Relaxed crystal structures

Cd2SnGeP4 (I-4), relaxed in r2SCANh:
{"group": "I-4", "cell": {"a": 5.836, "c": 11.183}, "sites": [["Cd", "2a", 0, 0, 0], ["Cd", "2c", 0, 0.5, 0.25], ["Sn", "2b", 0, 0, 0.5], ["Ge", "2d", 0, 0.5, 0.75], ["P", "8g", 0.2285, 0.2647, 0.6308]]}

CdGe4Te4Se (P3m1), relaxed in r2SCANh:
{"group": "P3m1", "cell": {"a": 4.205, "c": 18.401}, "sites": [["Se", "1a", 0, 0, 0], ["Cd", "1b", "1/3", "2/3", 0.0533], ["Te", "1b", "1/3", "2/3", 0.2112], ["Ge", "1c", "2/3", "1/3", 0.288], ["Te", "1a", 0, 0, 0.4066], ["Ge", "1b", "1/3", "2/3", 0.4853], ["Te", "1c", "2/3", "1/3", 0.604], ["Ge", "1a", 0, 0, 0.6826], ["Te", "1b", "1/3", "2/3", 0.8026], ["Ge", "1c", "2/3", "1/3", 0.8818]]}

GeTe (R3m), relaxed in r2SCANh:
{"group": "R3m", "cell": {"a": 4.172, "c": 11.186}, "sites": [["Te", "3a", 0, 0, 0], ["Ge", "3a", 0, 0, 0.461]]}

GeTe (R-3m), relaxed in r2SCANh:
{"group": "R-3m", "cell": {"a": 4.02, "c": 26.286}, "sites": [["Te", "6c", 0, 0, 0.0919], ["Ge", "6c", 0, 0, 0.3695]]}

CdSn3GeTe4Se (P3m1), relaxed in r2SCANh:
{"group": "P3m1", "cell": {"a": 4.362, "c": 19.077}, "sites": [["Se", "1a", 0, 0, 0], ["Cd", "1b", "1/3", "2/3", 0.0467], ["Te", "1b", "1/3", "2/3", 0.1981], ["Sn", "1c", "2/3", "1/3", 0.2818], ["Te", "1a", 0, 0, 0.4034], ["Ge", "1b", "1/3", "2/3", 0.4764], ["Te", "1c", "2/3", "1/3", 0.5853], ["Sn", "1a", 0, 0, 0.6711], ["Te", "1b", "1/3", "2/3", 0.7939], ["Sn", "1c", "2/3", "1/3", 0.8801]]}

CdSn3GeTe3Se2 (P3m1), relaxed in r2SCANh:
{"group": "P3m1", "cell": {"a": 4.331, "c": 18.706}, "sites": [["Se", "1a", 0, 0, 0], ["Cd", "1b", "1/3", "2/3", 0.0494], ["Se", "1b", "1/3", "2/3", 0.1937], ["Sn", "1c", "2/3", "1/3", 0.265], ["Te", "1a", 0, 0, 0.3891], ["Sn", "1b", "1/3", "2/3", 0.4777], ["Te", "1c", "2/3", "1/3", 0.6017], ["Sn", "1a", 0, 0, 0.6903], ["Te", "1b", "1/3", "2/3", 0.8144], ["Ge", "1c", "2/3", "1/3", 0.8902]]}

Cd2SnGe3Te4Se2 (R3m), relaxed in r2SCANh:
{"group": "R3m", "cell": {"a": 4.268, "c": 66.185}, "sites": [["Se", "3a", 0, 0, 0], ["Cd", "3a", 0, 0, 0.6815], ["Se", "3a", 0, 0, 0.722], ["Cd", "3a", 0, 0, 0.4022], ["Te", "3a", 0, 0, 0.4456], ["Ge", "3a", 0, 0, 0.1335], ["Te", "3a", 0, 0, 0.832], ["Ge", "3a", 0, 0, 0.5205], ["Te", "3a", 0, 0, 0.219], ["Ge", "3a", 0, 0, 0.9074], ["Te", "3a", 0, 0, 0.6061], ["Sn", "3a", 0, 0, 0.2985]]}

CdSn3GeTe2Se3 (P3m1), relaxed in r2SCANh:
{"group": "P3m1", "cell": {"a": 4.276, "c": 18.537}, "sites": [["Se", "1a", 0, 0, 0], ["Cd", "1b", "1/3", "2/3", 0.0528], ["Se", "1b", "1/3", "2/3", 0.1978], ["Sn", "1c", "2/3", "1/3", 0.2722], ["Se", "1a", 0, 0, 0.3919], ["Sn", "1b", "1/3", "2/3", 0.468], ["Te", "1c", "2/3", "1/3", 0.5941], ["Ge", "1a", 0, 0, 0.6715], ["Te", "1b", "1/3", "2/3", 0.7846], ["Sn", "1c", "2/3", "1/3", 0.8763]]}

Cd2SnGe2Te3Se2 (P3m1), relaxed in r2SCANh:
{"group": "P3m1", "cell": {"a": 4.283, "c": 18.422}, "sites": [["Se", "1a", 0, 0, 0], ["Cd", "1b", "1/3", "2/3", 0.0531], ["Se", "1b", "1/3", "2/3", 0.1985], ["Cd", "1a", 0, 0, 0.2466], ["Te", "1a", 0, 0, 0.4025], ["Ge", "1b", "1/3", "2/3", 0.4779], ["Te", "1c", "2/3", "1/3", 0.5922], ["Ge", "1a", 0, 0, 0.6698], ["Te", "1b", "1/3", "2/3", 0.784], ["Sn", "1c", "2/3", "1/3", 0.8761]]}

Cd2Sn2GeTe3SeS (P3m1), relaxed in r2SCANh:
{"group": "P3m1", "cell": {"a": 4.301, "c": 18.562}, "sites": [["Se", "1a", 0, 0, 0], ["Cd", "1b", "1/3", "2/3", 0.051], ["S", "1b", "1/3", "2/3", 0.1899], ["Cd", "1a", 0, 0, 0.225], ["Te", "1a", 0, 0, 0.3815], ["Sn", "1b", "1/3", "2/3", 0.4692], ["Te", "1c", "2/3", "1/3", 0.5956], ["Ge", "1a", 0, 0, 0.6721], ["Te", "1b", "1/3", "2/3", 0.785], ["Sn", "1c", "2/3", "1/3", 0.8758]]}

Cd2SnGe2Te3Se2 (P3m1), relaxed in r2SCAN:
{"group": "P3m1", "cell": {"a": 4.282, "c": 18.688}, "sites": [["Se", "1a", 0, 0, 0], ["Cd", "1c", "2/3", "1/3", 0.0539], ["Se", "1c", "2/3", "1/3", 0.1975], ["Cd", "1a", 0, 0, 0.245], ["Te", "1a", 0, 0, 0.3991], ["Ge", "1b", "1/3", "2/3", 0.4739], ["Te", "1c", "2/3", "1/3", 0.5864], ["Ge", "1a", 0, 0, 0.6635], ["Te", "1b", "1/3", "2/3", 0.7762], ["Sn", "1c", "2/3", "1/3", 0.8678]]}

CdZnSn2GeTe5 (R3m), relaxed in r2SCAN:
{"group": "R3m", "cell": {"a": 4.415, "c": 56.129}, "sites": [["Te", "3a", 0, 0, 0], ["Cd", "3a", 0, 0, 0.3549], ["Te", "3a", 0, 0, 0.4054], ["Zn", "3a", 0, 0, 0.7532], ["Te", "3a", 0, 0, 0.8007], ["Sn", "3a", 0, 0, 0.1625], ["Te", "3a", 0, 0, 0.5355], ["Ge", "3a", 0, 0, 0.8938], ["Te", "3a", 0, 0, 0.263], ["Sn", "3a", 0, 0, 0.6256]]}

CdZnSn2GeTe5 (R3m), relaxed in r2SCANh:
{"group": "R3m", "cell": {"a": 4.408, "c": 56.174}, "sites": [["Te", "3a", 0, 0, 0], ["Cd", "3a", 0, 0, 0.3547], ["Te", "3a", 0, 0, 0.4051], ["Zn", "3a", 0, 0, 0.7528], ["Te", "3a", 0, 0, 0.8004], ["Sn", "3a", 0, 0, 0.162], ["Te", "3a", 0, 0, 0.5353], ["Ge", "3a", 0, 0, 0.8934], ["Te", "3a", 0, 0, 0.2629], ["Sn", "3a", 0, 0, 0.6253]]}

Cd2Sn2GeTe3Se2 (R3m), relaxed in r2SCAN:
{"group": "R3m", "cell": {"a": 4.382, "c": 55.195}, "sites": [["Te", "3a", 0, 0, 0], ["Cd", "3a", 0, 0, 0.3558], ["Se", "3a", 0, 0, 0.4037], ["Cd", "3a", 0, 0, 0.7523], ["Se", "3a", 0, 0, 0.8006], ["Sn", "3a", 0, 0, 0.1582], ["Te", "3a", 0, 0, 0.5324], ["Ge", "3a", 0, 0, 0.8914], ["Te", "3a", 0, 0, 0.2613], ["Sn", "3a", 0, 0, 0.6249]]}

CdZnSn2GeTe3Se2 (P3m1), relaxed in r2SCAN:
{"group": "P3m1", "cell": {"a": 4.321, "c": 18.225}, "sites": [["Te", "1a", 0, 0, 0], ["Zn", "1b", "1/3", "2/3", 0.0523], ["Se", "1b", "1/3", "2/3", 0.1878], ["Cd", "1a", 0, 0, 0.2352], ["Se", "1a", 0, 0, 0.3824], ["Sn", "1b", "1/3", "2/3", 0.4572], ["Te", "1c", "2/3", "1/3", 0.5831], ["Ge", "1a", 0, 0, 0.6617], ["Te", "1b", "1/3", "2/3", 0.7745], ["Sn", "1c", "2/3", "1/3", 0.867]]}

Cd2Sn2GeTe3Se2 (R3m), relaxed in r2SCANh:
{"group": "R3m", "cell": {"a": 4.376, "c": 55.171}, "sites": [["Te", "3a", 0, 0, 0], ["Cd", "3a", 0, 0, 0.3556], ["Se", "3a", 0, 0, 0.4035], ["Cd", "3a", 0, 0, 0.7519], ["Se", "3a", 0, 0, 0.8003], ["Sn", "3a", 0, 0, 0.1578], ["Te", "3a", 0, 0, 0.5322], ["Ge", "3a", 0, 0, 0.8911], ["Te", "3a", 0, 0, 0.2612], ["Sn", "3a", 0, 0, 0.6246]]}
